Relaxed surfaces of Al2MgSe4 (Pnma)

Miller indices refer to the conventional cell with roughly a = 13.2 Å, b = 7.6 Å, c = 6.2 Å. A slab's termination, or an adsorbate's site, needn't be the most stable one. Unless it was free, the lattice is the bulk crystal's, which may come from another functional.

A (100) slab (8 Al, 4 Mg and 16 Se atoms), relaxed in r2SCAN+rVV10:
28
Lattice="6.2364 0 0 0 7.5987 0 0 0 27.1221" pbc="T T F"
Se 4.484 0.132 8.029
Se 4.484 3.667 8.029
Mg 5.6 5.699 8.768
Se 1.736 1.9 9.053
Al 5.633 1.9 9.09
Se 1.811 5.699 9.33
Al 3.113 0.139 10.177
Al 3.113 3.66 10.177
Se 4.6 1.9 11.26
Se 4.613 5.699 11.312
Al 0.741 5.699 11.533
Se 1.795 0.007 12.422
Se 1.795 3.793 12.422
Mg 0.121 1.9 13.349
Mg 3.239 5.699 13.773
Se 4.913 3.806 14.7
Se 4.913 7.592 14.7
Al 3.859 1.9 15.59
Se 1.494 1.9 15.811
Se 1.481 5.699 15.862
Al 6.232 3.938 16.945
Al 6.232 7.46 16.945
Se 4.929 1.9 17.792
Al 2.514 5.699 18.032
Se 4.854 5.699 18.069
Mg 2.482 1.9 18.354
Se 1.366 3.931 19.093
Se 1.366 7.467 19.093

A (121) slab (32 Al, 16 Mg and 64 Se atoms), relaxed in r2SCAN+rVV10:
112
Lattice="14.6052 0 0 5.3259 13.5663 0 0 0 27.5288" pbc="T T F"
Se 7.668 4.424 7.104
Se 8.397 0.603 7.739
Se 1.41 0.874 7.715
Se 17.318 13.394 7.718
Se 3.876 9.516 8.244
Se 11.217 9.783 8.248
Se 14.729 10.327 8.371
Al 7.519 2.674 8.571
Mg 12.809 11.925 8.623
Mg 9.453 5.201 8.678
Se 7.253 10.532 8.761
Al 13.976 0.492 8.93
Al 17.564 7.573 9.042
Al 10.392 1.039 9.105
Se 4.8 6.208 9.162
Se 12.056 6.187 9.204
Al 13.213 8.706 9.217
Al 5.916 8.51 9.326
Al 2.89 1.599 9.364
Al 9.239 9.491 9.545
Mg 16.987 11.301 9.529
Se 15.371 6.982 9.6
Se 8.252 7.282 9.671
Se 5.335 2.318 9.849
Se 12.907 2.324 10.092
Mg 14.163 4.58 10.08
Se 9.348 3.076 10.182
Se 2.017 3.577 10.455
Se 19.238 12.515 10.814
Se 11.916 12.487 10.993
Se 15.864 13.256 11.125
Se 3.069 0.018 11.21
Mg 4.452 4.578 11.29
Mg 6.935 11.301 11.357
Al 12.09 6.615 11.564
Se 13.075 8.804 11.656
Se 5.857 8.89 11.749
Se 16.571 9.771 11.94
Se 9.253 9.863 11.934
Al 12.745 0.783 12.09
Al 5.348 0.893 12.072
Al 8.07 7.604 12.166
Al 15.325 7.579 12.168
Al 2.187 2.01 12.285
Se 6.806 5.305 12.341
Al 13.798 13.184 12.28
Se 13.941 5.446 12.513
Se 10.117 6.224 12.787
Se 2.888 6.371 12.81
Mg 9.015 3.741 12.853
Al 3.793 8.588 12.863
Mg 11.597 10.64 12.963
Se 7.511 1.564 13.271
Se 14.781 1.581 13.406
Se 11.412 2.61 13.376
Se 4.145 2.725 13.37
Se 10.476 12.761 14.122
Se 6.507 11.617 14.159
Se 13.846 11.733 14.153
Se 17.746 12.778 14.258
Mg 13.66 3.703 14.566
Al 6.859 5.755 14.665
Se 7.763 7.971 14.719
Se 15.14 8.119 14.742
Mg 16.242 10.601 14.676
Se 11.316 8.897 15.016
Al 11.459 1.159 15.249
Se 3.846 9.037 15.188
Al 8.465 12.332 15.244
Al 17.187 6.738 15.363
Al 9.932 6.764 15.361
Al 12.512 13.559 15.439
Al 5.304 13.449 15.457
Se 16.004 4.479 15.595
Se 8.686 4.571 15.589
Se 4.795 5.452 15.78
Se 12.182 5.539 15.873
Al 13.167 7.727 15.965
Mg 3.717 3.041 16.172
Mg 6.2 9.764 16.239
Se 2.256 0.758 16.319
Se 9.393 1.086 16.404
Se 13.341 1.855 16.536
Se 6.019 1.827 16.715
Se 8.635 10.765 17.074
Se 15.909 11.267 17.347
Mg 11.094 9.763 17.449
Se 12.35 12.018 17.437
Se 5.317 12.025 17.68
Se 17.005 7.06 17.858
Se 9.886 7.36 17.929
Mg 8.27 3.042 18
Al 16.018 4.851 17.984
Al 4.736 5.832 18.203
Al 7.762 12.743 18.165
Al 12.044 5.636 18.312
Se 13.201 8.155 18.325
Se 5.852 8.135 18.367
Al 14.865 13.303 18.423
Al 7.693 6.769 18.486
Al 5.956 0.285 18.598
Se 3.399 3.81 18.768
Mg 12.448 2.418 18.906
Mg 15.804 9.142 18.85
Al 17.738 11.668 18.958
Se 10.528 4.015 19.158
Se 14.04 4.559 19.281
Se 6.775 4.827 19.285
Se 11.534 0.173 19.79
Se 7.939 0.948 19.811
Se 9.242 13.468 19.814
Se 17.589 9.918 20.425

A (211) slab (24 Al, 12 Mg and 48 Se atoms), relaxed in r2SCAN+rVV10 with the first 33 atoms held:
84
Lattice="9.8302 0 0 -1.9172 16.324 0 0 0 27.1067" pbc="T T F"
Al 1.02 4.271 11.356
Al 0.061 12.433 11.356
Se 6.953 6.72 11.578
Se 0.995 14.822 11.661
Se 7.582 13.448 11.874
Al 7.04 2.394 12.024
Se 3.328 5.072 12.167
Mg 3.515 15.658 12.212
Mg -1.4 15.957 12.431
Se 1.582 2.1 12.629
Se 5.373 10.143 12.792
Se 2.038 8.633 12.978
Se 7.827 0.41 13.061
Al 3.956 2.847 13.301
Al -0.085 9.655 13.254
Al 2.998 11.009 13.301
Al 6.081 12.363 13.347
Se 0.086 5.284 13.54
Se 3.957 13.386 13.623
Se 0.623 11.876 13.81
Se 6.331 3.595 13.972
Mg 7.396 6.062 14.171
Se 4.585 0.623 14.435
Mg 2.481 6.361 14.39
Al 0.873 3.301 14.578
Se 8.243 8.571 14.727
Se 5.001 7.197 14.94
Se -0.958 15.298 15.023
Al 6.893 1.424 15.246
Al 5.935 9.586 15.246
Se 2.997 3.873 15.468
Se 6.869 11.974 15.551
Se 3.626 10.601 15.764
Se 3.263 13.312 6.982
Se 8.679 4.604 7.222
Se 6.718 1.173 7.277
Se 3.421 0.183 7.902
Al 3.662 15.455 7.888
Mg 8.9 1.981 8.332
Al 0.793 4.959 8.34
Mg 4.794 2.332 8.638
Se 5.522 4.894 8.732
Se 6.042 11.52 8.912
Se -0.45 12.973 8.875
Se 1.98 3.195 9.149
Al 3.915 12.575 9.1
Al 0.244 15.205 9.4
Al 7.073 13.661 9.542
Al 7.74 5.342 9.565
Se 4.081 8.213 9.587
Se 7.856 16.129 9.593
Se 0.373 6.501 10.03
Se 4.66 14.693 10.012
Mg 1.753 8.951 10.446
Mg 6.299 9.389 10.495
Se 8.611 3.326 10.599
Al 4.785 6.207 10.582
Se 2.415 11.494 10.741
Se -0.85 9.998 11.014
Se 4.928 1.782 11.17
Al 1.101 15.975 15.869
Se 9.236 2.161 16.02
Mg 4.531 13.238 16.124
Mg -0.476 12.948 16.39
Se 5.603 15.55 16.702
Se 1.328 7.269 16.825
Al 1.821 9.492 16.778
Se 2.057 13.967 16.831
Se 7.927 5.779 16.997
Al 8.821 8.259 17.039
Al 5.68 6.724 17.276
Se 5.911 2.288 17.396
Al 0.034 0.013 17.496
Se 6.504 8.981 17.708
Se 0.002 10.536 17.691
Se 2.419 1.074 17.776
Mg 3.776 3.556 17.858
Mg 8.139 3.368 18.024
Al 6.637 0.352 18.686
Se -0.998 14.34 18.7
Al 1.263 15.267 18.752
Se 4.317 5.743 18.868
Se 8.761 1.217 19.461
Se 3.135 15.679 20.138

A (010) slab (16 Al, 8 Mg and 32 Se atoms), relaxed in r2SCAN+rVV10:
56
Lattice="6.2364 0 0 0 13.1726 0 0 0 29.5504" pbc="T T F"
Se 4.818 1.616 6.673
Se 1.341 11.315 7.176
Al 6.154 0.082 7.711
Mg 3.893 2.719 8.74
Se 4.294 5.357 8.766
Se 1.56 7.569 8.835
Al 2.491 12.176 9.062
Mg 0.208 9.776 9.244
Se 1.514 1.164 9.285
Se 4.843 11.969 9.342
Al 0.206 5.795 9.444
Al 3.026 6.536 10.694
Se 1.535 4.488 10.809
Se 4.56 8.633 10.846
Se 1.549 11.142 11.034
Se 4.784 2.069 11.104
Al 0.052 0.013 11.176
Se 4.493 5.569 12.731
Se 1.766 7.704 12.733
Al 5.631 7.679 12.76
Mg 0.011 3.541 12.864
Mg 3.122 10.034 12.898
Se 1.335 1.147 13.029
Al 3.687 1.073 12.973
Se 4.826 12.146 13.017
Al 3.092 6.579 14.615
Se 1.643 4.467 14.744
Se 4.624 8.672 14.668
Se 4.761 2.12 14.806
Al 6.21 0.008 14.936
Se 1.505 11.087 14.882
Se 4.454 5.439 16.521
Se 1.708 7.613 16.534
Al 0.569 5.513 16.577
Mg 3.129 3.045 16.686
Mg 0.004 9.724 16.653
Se 1.375 1.017 16.819
Al 2.513 12.08 16.79
Se 4.884 12.055 16.818
Se 1.665 4.517 18.446
Al 3.171 6.574 18.374
Se 4.667 8.617 18.516
Se 4.654 2.098 18.742
Se 1.442 11.126 18.704
Al 6.144 0.05 18.856
Al 3.324 0.792 20.106
Se 1.725 7.79 20.208
Se 4.632 5.422 20.265
Mg 3.327 9.983 20.306
Al 5.61 7.583 20.488
Se 4.678 12.189 20.715
Se 1.176 1.229 20.784
Mg 0.774 3.867 20.811
Al 3.035 6.505 21.839
Se 4.459 8.444 22.375
Se 1.7 4.97 22.877
